Relaxed point defects in Pd5Al2Si (Pbam)

Each is one defect in a periodic cell, named by the atoms that it adds and removes. Nearby atoms may have rearranged, and its site needn't be the most stable one. Unless it was free, the lattice is the bulk crystal's, which may come from another functional.

One interstitial He atom (Al16HePd40Si8), relaxed in r2SCAN with the lattice free:
65
Lattice="-5.4898 0.009 -8.0681 5.518 0.0253 -8.0869 5.4883 -10.389 0.0124" pbc="T T T"
He 1.338 -0.958 -14.613
Pd 1.073 -4.196 -14.159
Al 4.821 -8.782 -14.139
Pd 4.527 -6.187 -14.12
Al 0.204 -1.921 -13.78
Pd 5.623 -10.336 -12.175
Si 8.102 -10.336 -12.214
Pd 6.119 -7.472 -12.15
Pd 2.106 -2.304 -12.174
Pd 3.372 -8.114 -12.108
Si 0.428 -5.299 -12.064
Pd 2.896 -5.101 -12.101
Pd -0.659 -3.221 -11.9
Pd 3.635 -0.984 -10.213
Pd -1.689 -0.943 -10.199
Pd 7.278 -9.27 -10.107
Al 4.782 -8.805 -10.091
Al 2.067 -6.728 -10.108
Al 7.503 -6.702 -10.105
Pd 4.562 -6.213 -10.13
Al 3.57 -3.558 -10.075
Al 0.795 -1.555 -10.14
Pd 1.117 -4.216 -9.962
Pd 6.371 -4.109 -10.027
Al -2.15 -3.629 -10.003
Pd 1.74 -9.368 -9.94
Pd -3.259 -2.301 -8.21
Si 3.053 -10.335 -8.099
Pd 5.577 -10.344 -8.115
Si 8.224 -10.31 -8.104
Pd 10.676 -10.243 -8.14
Pd 8.845 -7.985 -8.071
Pd 3.384 -7.935 -8.111
Pd 0.59 -7.368 -8.108
Pd 6.104 -7.411 -8.054
Pd 8.247 -5.206 -8.096
Si -0.249 -5.124 -8.105
Pd -0.549 -2.757 -8.133
Pd 2.192 -2.249 -8.087
Pd 2.923 -5.13 -8.017
Si 5.374 -5.148 -8.024
Pd 4.923 -2.77 -7.988
Pd 1.855 -9.154 -6.164
Pd 0.916 -4.143 -6.158
Pd 7.189 -9.267 -6.082
Al 4.711 -8.783 -6.069
Al 2.013 -6.646 -6.076
Al -1.99 -3.551 -6.124
Al 7.521 -6.726 -5.997
Al 3.397 -3.582 -5.999
Al 0.81 -1.531 -6.042
Pd -1.657 -0.939 -6.044
Pd 3.557 -0.896 -5.977
Pd 4.544 -6.17 -5.896
Si 0.049 -5.157 -4.053
Pd -0.624 -2.863 -4.074
Si 7.978 -10.341 -3.975
Pd 3.339 -8.071 -4.016
Pd 6.105 -7.644 -3.978
Pd 2.533 -5.175 -4.027
Pd 2.118 -2.331 -3.969
Pd 0.029 -0.012 -3.986
Pd 4.497 -6.129 -2.134
Al 4.713 -8.761 -2.01
Al 0.631 -1.521 -1.956

One interstitial N atom (Al16NPd40Si8), relaxed in r2SCAN with the lattice free:
65
Lattice="-5.4375 -0.0281 -8.1659 5.3955 -0.0196 -8.1375 5.4084 -10.3961 -0.0165" pbc="T T T"
Al 4.623 -8.874 -14.261
Pd 4.429 -6.273 -14.276
Pd 0.935 -4.209 -14.283
Al 0.75 -1.579 -14.26
Pd 2.737 -5.214 -12.252
Pd -0.656 -2.94 -12.269
Pd 5.453 -10.418 -12.208
Pd 3.302 -8.1 -12.177
Pd 5.995 -7.553 -12.245
Pd 2.051 -2.387 -12.207
Si 2.609 -0.042 -12.214
Pd 0.909 -4.263 -10.256
Pd -1.822 -1.095 -10.275
Pd 1.683 -9.384 -10.184
Pd 7.137 -9.39 -10.182
Al 4.648 -8.864 -10.204
Al 1.953 -6.768 -10.215
Al 7.32 -6.766 -10.191
Pd 4.454 -6.258 -10.196
Al -1.982 -3.698 -10.225
Al 3.476 -3.741 -10.179
Al 0.688 -1.578 -10.193
Pd 3.651 -1.095 -10.239
Pd 2.119 -2.621 -8.356
Si 8.303 -10.386 -8.3
Pd 5.122 -10.33 -8.213
Pd 3.285 -8.084 -8.159
Pd 0.58 -7.514 -8.176
Pd 2.664 -5.314 -8.15
Pd -2.714 -5.218 -8.183
Si -0.072 -5.21 -8.2
Si 5.343 -5.178 -8.151
Pd -0.625 -2.879 -8.187
Pd -3.319 -2.343 -8.18
Si -2.725 -0.031 -8.182
Pd 10.77 -10.386 -8.149
Pd 8.712 -8.069 -8.15
Pd 6.001 -7.49 -8.139
Pd 4.821 -2.846 -8.095
N 1.754 -0.677 -7.225
Pd 1.725 -9.379 -6.16
Pd 0.927 -4.178 -6.159
Al 4.642 -8.868 -6.121
Al 1.939 -6.772 -6.13
Al 7.35 -6.682 -6.09
Pd 4.45 -6.252 -6.105
Al -1.966 -3.674 -6.144
Al 3.427 -3.674 -6.135
Al 0.655 -1.626 -6.112
Pd -1.813 -1.075 -6.083
Pd 7.162 -9.173 -6.013
Pd 3.749 -0.983 -5.983
Si 8 -10.38 -4.06
Pd 3.296 -8.113 -4.112
Si 0.016 -5.215 -4.089
Pd 2.659 -5.216 -4.109
Si 5.398 -5.214 -4.099
Pd -0.619 -2.908 -4.087
Pd 2.073 -2.345 -4.112
Pd -0.007 -0.016 -4.097
Pd 5.998 -7.52 -4.037
Al 4.634 -8.854 -2.066
Pd 4.413 -6.253 -2.068
Pd 0.953 -4.165 -2.039
Al 0.759 -1.542 -2.039

One interstitial O atom (Al16OPd40Si8), relaxed in r2SCAN with the lattice free:
65
Lattice="-5.401 0.0617 -8.214 5.401 -0.0617 -8.214 -5.2829 -10.3111 0" pbc="T T T"
Pd -3.532 -9.318 -14.374
Al -3.288 -6.788 -14.374
O -2.645 -5.144 -14.374
Al -2.002 -3.499 -14.374
Pd -1.759 -0.969 -14.374
Pd -4.656 -7.379 -12.352
Pd -0.634 -2.908 -12.352
Pd -5.286 -10.299 -12.334
Pd -1.959 -8.016 -12.334
Pd -3.331 -2.271 -12.334
Pd -2.645 -5.144 -12.036
Pd -3.526 -9.298 -10.289
Al -6.028 -8.769 -10.289
Pd -6.23 -6.188 -10.314
Pd 0.94 -4.099 -10.314
Al 0.738 -1.518 -10.289
Pd -1.764 -0.989 -10.289
Al -0.627 -8.831 -10.246
Al -3.33 -6.702 -10.249
Pd -0.829 -6.25 -10.22
Pd -4.461 -4.037 -10.22
Al -1.96 -3.585 -10.249
Al -4.663 -1.456 -10.246
Pd -4.643 -7.476 -8.302
Pd -0.647 -2.811 -8.302
Pd 0.114 -10.361 -8.201
Si -7.962 -10.272 -8.218
Pd -5.286 -10.299 -8.226
Si -2.611 -10.327 -8.218
Pd -7.36 -7.954 -8.201
Pd -1.959 -8.034 -8.201
Pd 0.745 -7.441 -8.182
Si -5.327 -5.154 -8.224
Pd -2.645 -5.144 -8.196
Si 0.037 -5.133 -8.224
Pd -6.035 -2.846 -8.182
Pd -3.331 -2.253 -8.201
Pd 2.07 -2.333 -8.201
Pd -3.531 -9.277 -6.16
Al -6.046 -8.845 -6.16
Al -0.616 -8.803 -6.16
Al -3.381 -6.684 -6.16
Pd -5.965 -6.346 -6.16
Pd -0.876 -6.212 -6.16
Pd -4.414 -4.075 -6.16
Pd 0.675 -3.941 -6.16
Al -1.91 -3.604 -6.16
Al -4.674 -1.484 -6.16
Al 0.756 -1.442 -6.16
Pd -1.759 -1.01 -6.16
Si -7.962 -10.272 -4.102
Pd -5.286 -10.299 -4.095
Si -2.611 -10.327 -4.102
Pd -1.959 -8.034 -4.119
Si -5.327 -5.154 -4.097
Pd -2.645 -5.144 -4.125
Si 0.037 -5.133 -4.097
Pd -3.331 -2.253 -4.119
Pd -4.643 -7.476 -4.019
Pd -0.647 -2.811 -4.019
Al -3.33 -6.702 -2.071
Al -1.96 -3.585 -2.071
Pd -3.526 -9.298 -2.031
Pd -1.764 -0.989 -2.031
Pd -2.645 -5.144 -0.285

One interstitial C atom (Al16CPd40Si8), relaxed in r2SCAN with the lattice free:
65
Lattice="-5.403 -0.0089 -8.1669 5.4186 0.0006 -8.1776 5.4017 -10.382 -0.0107" pbc="T T T"
Al 4.653 -8.852 -14.325
Pd 4.463 -6.25 -14.334
Pd 0.984 -4.169 -14.321
Al 0.761 -1.55 -14.317
Pd 5.464 -10.386 -12.274
Pd 6.032 -7.518 -12.297
Pd 2.764 -5.192 -12.293
Si 5.422 -5.218 -12.267
Pd -0.618 -2.901 -12.296
Pd 2.078 -2.355 -12.268
Si 2.636 -0.007 -12.28
Pd 3.342 -8.087 -12.238
Pd 7.166 -9.331 -10.259
Al 1.976 -6.739 -10.251
Al 7.357 -6.72 -10.252
Pd 0.948 -4.206 -10.277
Pd -1.753 -1.05 -10.276
Pd 3.668 -1.076 -10.306
Pd 1.733 -9.349 -10.211
Al 4.673 -8.851 -10.234
Pd 4.473 -6.241 -10.233
Al -1.944 -3.662 -10.24
Al 3.478 -3.701 -10.215
Al 0.755 -1.543 -10.233
Si 8.382 -10.297 -8.387
Pd 2.114 -2.543 -8.296
Pd 5.25 -10.317 -8.201
Pd 3.32 -8.067 -8.189
Pd 8.737 -7.993 -8.21
Pd 0.62 -7.484 -8.201
Pd 6.031 -7.468 -8.195
Pd 2.684 -5.269 -8.193
Pd -2.681 -5.181 -8.193
Si -0.021 -5.182 -8.212
Si 5.393 -5.164 -8.196
Pd -0.609 -2.869 -8.202
Pd 4.824 -2.855 -8.155
Pd -3.303 -2.313 -8.195
Si -2.667 -0.015 -8.196
C 1.793 -0.662 -7.276
Pd 1.738 -9.343 -6.176
Pd 4.465 -6.23 -6.16
Al -1.936 -3.657 -6.154
Al 3.442 -3.667 -6.154
Pd 7.151 -9.228 -6.082
Al 4.649 -8.846 -6.142
Al 1.963 -6.747 -6.146
Al 7.362 -6.684 -6.141
Pd 0.943 -4.199 -6.143
Al 0.641 -1.647 -6.08
Pd -1.811 -1.053 -6.098
Pd 3.683 -0.997 -6.045
Si 8.003 -10.376 -4.084
Pd 3.322 -8.091 -4.135
Pd 6.021 -7.498 -4.098
Pd 2.709 -5.21 -4.119
Si 5.404 -5.196 -4.132
Pd -0.618 -2.911 -4.085
Pd 2.08 -2.346 -4.084
Pd 0 -0.002 -4.101
Al 4.651 -8.831 -2.08
Pd 4.44 -6.235 -2.087
Pd 0.962 -4.174 -2.051
Al 0.749 -1.547 -2.053
Pd 5.404 -10.372 -0.029

One interstitial H atom (Al16HPd40Si8), relaxed in r2SCAN with the lattice free:
65
Lattice="-5.42 -0.0047 -8.1493 5.4104 0.0133 -8.1428 5.3981 -10.3566 0.0088" pbc="T T T"
Al 4.631 -8.816 -14.273
Pd 4.45 -6.219 -14.257
Pd 0.973 -4.155 -14.299
Al 0.729 -1.543 -14.246
Pd 3.291 -8.086 -12.229
Pd 6.001 -7.503 -12.216
Si 0.235 -5.185 -12.211
Pd 2.75 -5.182 -12.224
Pd -0.631 -2.965 -12.224
Pd 2.072 -2.372 -12.221
Pd -0.017 -0.004 -12.223
Si 2.524 -0.048 -12.216
Al 4.612 -8.816 -10.163
Al 1.953 -6.723 -10.199
Al 7.341 -6.731 -10.151
Pd 4.45 -6.221 -10.196
Al -2 -3.636 -10.183
Al 3.472 -3.627 -10.171
Al 0.72 -1.549 -10.196
Pd -1.767 -1.038 -10.224
Pd 3.647 -1.02 -10.239
Pd 1.742 -9.337 -10.142
Pd 7.09 -9.349 -10.125
Pd 0.987 -4.15 -10.138
Pd 8.69 -8.017 -8.161
Pd 0.553 -7.483 -8.206
Pd -2.683 -5.18 -8.163
Si -0.091 -5.179 -8.174
Pd -0.628 -2.849 -8.165
Pd 2.088 -2.256 -8.151
Si 2.798 0.009 -8.158
Pd 5.372 -0.004 -8.153
Si 2.76 -10.35 -8.129
Pd 3.276 -8.019 -8.115
Pd 5.977 -7.46 -8.118
Pd 2.75 -5.165 -8.14
Si 5.343 -5.164 -8.148
Pd 4.791 -2.84 -8.132
Pd -3.327 -2.267 -8.15
Pd -0.075 -0.008 -8.141
Pd 7.139 -9.333 -6.155
Al 1.827 -6.7 -6.194
Pd 0.914 -4.147 -6.165
Pd 1.707 -9.327 -6.13
Al 4.644 -8.83 -6.108
Al 7.367 -6.719 -6.102
Pd 4.455 -6.168 -6.064
Al -1.954 -3.639 -6.132
Al 3.406 -3.618 -6.114
Al 0.727 -1.54 -6.115
Pd -1.773 -1.029 -6.058
Pd 3.658 -1.026 -6.08
H 3.255 -6.578 -4.827
Pd 6.008 -7.534 -4.075
Si 0.005 -5.192 -4.082
Pd -0.608 -2.892 -4.082
Pd 2.087 -2.324 -4.08
Pd 0.055 -0.01 -4.078
Si 2.613 0.002 -4.082
Pd 3.295 -8.178 -4.002
Pd 2.54 -5.166 -4.049
Pd 4.443 -6.164 -2.105
Al 4.678 -8.819 -2.012
Pd 0.922 -4.145 -1.999
Al 0.733 -1.545 -2.043

One interstitial B atom (Al16BPd40Si8), relaxed in r2SCAN with the lattice free:
65
Lattice="-5.4948 0.0429 -8.0782 5.5112 0.009 -8.0892 -5.4705 -10.3609 0.0395" pbc="T T T"
Al -3.53 -6.776 -14.206
Pd -1.856 -1.004 -14.155
Al -2.013 -3.588 -14.12
Pd -3.769 -9.749 -13.825
Pd -2.166 -7.95 -12.179
Pd -4.897 -7.496 -12.177
Si -5.385 -5.135 -12.193
Pd -2.93 -5.124 -12.181
Pd -0.588 -2.926 -12.068
Pd -3.318 -2.289 -12.094
Si -8.207 -10.307 -12.015
Pd -0.277 0.007 -12.033
Pd -3.617 -9.402 -10.194
Pd -6.375 -6.13 -10.177
Pd -1.1 -6.061 -10.234
Al -0.777 -8.779 -10.135
Al -6.131 -8.732 -10.057
Al -3.529 -6.774 -10.129
Pd -4.523 -4.069 -10.057
Al -2.052 -3.591 -10.055
Al 0.719 -1.524 -10.149
Pd 0.991 -4.157 -10.007
Al -4.633 -1.493 -10.015
Pd -1.831 -1.003 -10
Pd 0.591 -7.202 -8.361
Pd 2.208 -2.293 -8.157
Pd -5.314 -10.271 -8.084
Si -2.716 -10.314 -8.085
Pd -2.099 -8.026 -8.089
Pd -7.601 -7.859 -8.086
Pd -4.86 -7.431 -8.057
Si -5.579 -5.169 -8.056
Pd -2.86 -5.226 -8.079
Pd -8.076 -5.09 -8.066
Si -0.383 -5.023 -8.109
Pd -6.062 -2.814 -8.054
Pd -0.554 -2.694 -8.103
Pd -0.077 -10.267 -7.964
Si -7.852 -10.309 -7.9
Pd -3.311 -2.226 -7.94
B -9.433 -8.864 -7.623
Pd 0.958 -4.143 -6.202
Pd -0.988 -6.202 -6.062
Pd -4.509 -4.133 -6.077
Al -1.976 -3.619 -6.081
Al 0.925 -1.542 -6.08
Pd -3.633 -9.292 -6.01
Al -6.139 -8.778 -6.026
Al -0.684 -8.771 -6.019
Al -3.501 -6.723 -5.991
Al -4.94 -1.625 -5.992
Pd -1.506 -1.045 -6.012
Pd -6.468 -6.158 -5.944
Pd -2.739 -5.064 -4.05
Pd -3.348 -2.144 -4.056
Pd -2.153 -8.023 -3.983
Pd -4.914 -7.54 -3.953
Si -5.285 -5.182 -4.016
Pd -0.577 -2.917 -4.03
Pd 0.215 -0.068 -3.987
Si -7.747 -10.338 -3.942
Al -3.352 -6.644 -2.101
Al -2.009 -3.621 -2.032
Pd -1.633 -1.069 -1.97
Pd -3.733 -9.313 -1.853

One interstitial F atom (Al16FPd40Si8), relaxed in r2SCAN with the lattice free:
65
Lattice="-5.4231 0.0814 -8.2048 5.4339 -0.0863 -8.2121 -5.2671 -10.3108 0.0004" pbc="T T T"
Al -3.14 -6.934 -14.372
F -2.628 -5.148 -14.364
Al -2.115 -3.361 -14.356
Pd -3.466 -9.429 -14.259
Pd -4.624 -7.319 -12.395
Pd -0.658 -2.92 -12.379
Pd -5.392 -10.31 -12.336
Si -7.937 -10.235 -12.334
Pd -1.908 -7.97 -12.298
Si -0.074 -5.263 -12.301
Pd -3.348 -2.22 -12.329
Pd -2.635 -5.125 -11.953
Pd -3.519 -9.342 -10.367
Pd 0.966 -4.12 -10.384
Al -6.007 -8.756 -10.315
Pd -6.186 -6.205 -10.295
Al 0.688 -1.546 -10.299
Al -0.52 -8.831 -10.225
Al -3.287 -6.766 -10.244
Pd -4.503 -4.004 -10.221
Al -1.99 -3.548 -10.229
Al -4.682 -1.453 -10.202
Pd -1.811 -0.998 -10.249
Pd -0.798 -6.257 -10.139
Pd -5.304 -10.291 -8.254
Pd -4.594 -7.512 -8.319
Pd -0.647 -2.858 -8.306
Si -2.783 -10.335 -8.243
Pd -10.564 -10.21 -8.18
Pd -1.901 -8.122 -8.202
Pd -7.341 -7.989 -8.187
Si -5.279 -5.167 -8.205
Pd -2.714 -5.151 -8.212
Si 0.242 -5.113 -8.223
Pd 2.075 -2.407 -8.226
Pd -3.352 -2.285 -8.16
Si -2.752 0.026 -8.183
Pd 0.826 -7.457 -8.145
Pd -6.065 -2.89 -8.121
Pd 3.634 -0.948 -6.265
Al -0.503 -8.773 -6.165
Al -3.314 -6.666 -6.159
Pd -5.926 -6.412 -6.19
Pd -0.838 -6.178 -6.222
Al -1.953 -3.625 -6.153
Al 0.803 -1.394 -6.186
Pd -1.716 -1.055 -6.172
Pd -3.551 -9.235 -6.139
Al -6.069 -8.896 -6.125
Pd -4.428 -4.112 -6.089
Pd 0.66 -3.878 -6.122
Al -4.763 -1.517 -6.147
Pd -1.914 -8.005 -4.151
Si -7.75 -10.266 -4.068
Pd -5.23 -10.311 -4.058
Pd -2.552 -5.139 -4.1
Si 0.012 -5.123 -4.106
Pd -3.366 -2.168 -4.11
Pd -4.619 -7.433 -4.006
Pd -0.672 -2.779 -3.993
Pd -3.455 -9.293 -2.063
Al -3.277 -6.743 -2.082
Al -1.979 -3.524 -2.067
Pd -1.748 -0.949 -1.945
Pd -2.631 -5.165 -0.358

One interstitial Mg atom (Al16MgPd40Si8), relaxed in r2SCAN with the lattice free:
65
Lattice="-5.4843 0.0126 -8.1281 5.4669 -0.0246 -8.1162 -5.4401 -10.5041 -0.0138" pbc="T T T"
Al -3.534 -6.828 -14.359
Mg -1.921 -3.731 -14.315
Pd -1.813 -1.002 -14.176
Pd -5.244 -10.491 -12.345
Pd -2.084 -8.263 -12.307
Pd -4.818 -7.649 -12.307
Pd -2.87 -5.423 -12.286
Si -0.237 -5.255 -12.289
Pd -0.467 -2.818 -12.257
Pd -3.244 -2.44 -12.18
Al -1.883 -3.837 -10.432
Pd -3.614 -9.494 -10.277
Al -0.689 -8.965 -10.297
Al -6.087 -8.926 -10.281
Pd -0.947 -6.412 -10.296
Pd -6.42 -6.335 -10.302
Pd -4.459 -4.354 -10.256
Pd 0.93 -4.285 -10.33
Al 0.867 -1.668 -10.333
Al -4.762 -1.559 -10.337
Pd -1.606 -0.97 -10.305
Al -3.457 -6.913 -10.244
Si -7.354 -10.075 -8.261
Pd -7.6 -7.83 -8.258
Pd 0.579 -7.635 -8.258
Si 0.052 -5.28 -8.26
Pd 2.629 -5.213 -8.29
Pd -0.81 -3.005 -8.288
Pd -5.909 -2.764 -8.299
Pd 2.158 -2.431 -8.265
Pd -0.368 -10.372 -8.233
Pd -2.154 -8.232 -8.217
Pd -4.848 -7.497 -8.203
Pd -2.483 -5.454 -8.22
Si -5.772 -5.219 -8.22
Al -3.468 -3.328 -8.209
Pd -3.578 -1.045 -8.232
Pd 0.325 -0.249 -8.243
Si 2.744 -0.106 -8.195
Pd -9.045 -9.43 -6.336
Pd -3.683 -9.465 -6.18
Al -0.645 -8.98 -6.156
Al -6.137 -8.925 -6.214
Al -3.39 -6.881 -6.182
Pd -0.882 -6.421 -6.183
Pd -6.496 -6.347 -6.166
Pd -4.446 -4.399 -6.155
Pd 0.878 -4.22 -6.217
Al -4.787 -1.611 -6.157
Pd -1.572 -1.032 -6.209
Al -1.833 -3.806 -6.08
Al 0.901 -1.647 -6.122
Pd -3.215 -2.419 -4.294
Si -2.76 -0.044 -4.284
Pd -2.087 -8.268 -4.157
Pd -4.806 -7.534 -4.176
Si -0.039 -5.314 -4.199
Pd -5.392 -10.45 -4.136
Pd -2.638 -5.326 -4.148
Pd -0.492 -2.922 -4.114
Si 2.591 -0.053 -4.067
Al -3.466 -6.83 -2.162
Pd -1.811 -1.086 -2.24
Al -1.967 -3.7 -2.124
Pd -3.625 -9.451 -2.042

One interstitial Co atom (Al16CoPd40Si8, net moment 1.7 μB), relaxed in r2SCAN with the lattice free:
65
Lattice="-5.7263 0.0049 -7.8315 5.9149 0.0659 -7.9615 5.7568 -10.1594 -0.0187" pbc="T T T"
Al 5.078 -8.474 -13.838
Al 2.65 -6.558 -13.827
Pd 7.231 -9.926 -13.516
Al 0.358 -1.922 -13.476
Pd 1.025 -4.323 -13.354
Pd 6.696 -7.315 -12.166
Pd 3.517 -4.98 -11.99
Pd 2.442 -2.072 -11.989
Pd 3.796 -7.81 -11.784
Si 2.959 -10.112 -11.747
Pd -0.444 -0.096 -11.681
Pd -0.863 -2.944 -11.419
Pd 7.867 -9.239 -10.256
Pd 1.305 -4.266 -10.199
Al 3.771 -3.418 -10.069
Al 5.505 -8.517 -9.962
Al 2.479 -6.505 -9.961
Pd 5.153 -6.019 -9.953
Al 0.74 -1.581 -10.009
Pd 4.162 -0.971 -10.035
Pd 1.917 -9.001 -9.928
Al 7.977 -6.593 -9.931
Al -2.53 -3.295 -9.46
Pd -1.172 -5.575 -9.387
Pd -1.942 -0.838 -9.425
Pd 3.845 -7.875 -8.255
Pd 2.301 -2.264 -8.165
Pd 9.449 -7.834 -8.128
Pd 3.203 -4.969 -8.055
Si 3.015 0.023 -8.086
Si 0.734 -5.127 -8.014
Pd -0.505 -2.972 -7.986
Pd 0.518 0.021 -8.05
Pd 6.648 -7.299 -7.902
Pd 8.253 -4.921 -7.87
Pd 5.109 -2.765 -7.886
Pd 5.505 0.026 -7.867
Si 5.853 -5.002 -7.818
Si 2.431 -9.835 -7.705
Pd 0.966 -7.664 -7.558
Pd -3.82 -2.074 -7.465
Pd -0.809 -5.853 -6.24
Pd -1.614 -0.823 -6.202
Al 5.496 -8.649 -6.065
Pd 7.958 -9.081 -5.978
Pd 4.722 -6.215 -6.032
Pd 1.266 -3.875 -5.967
Al -2.218 -3.473 -6.031
Al 0.874 -1.395 -6.007
Pd 3.703 -1.188 -5.966
Co 3.146 -8.426 -5.873
Al 2.198 -6.214 -5.93
Al 3.808 -3.703 -5.824
Pd 6.702 -7.153 -4.15
Pd -0.626 -2.711 -4.175
Si 3.355 -10.038 -4.129
Si 0.11 -5.029 -4.075
Pd 5.855 -10.054 -3.992
Si 5.228 -5.324 -3.815
Pd 2.157 -2.154 -3.815
Pd 2.666 -4.949 -3.734
Pd 3.845 -7.556 -3.59
Pd 0.754 -3.84 -1.97
Al 5.293 -8.417 -1.862
Al 0.776 -1.316 -1.837
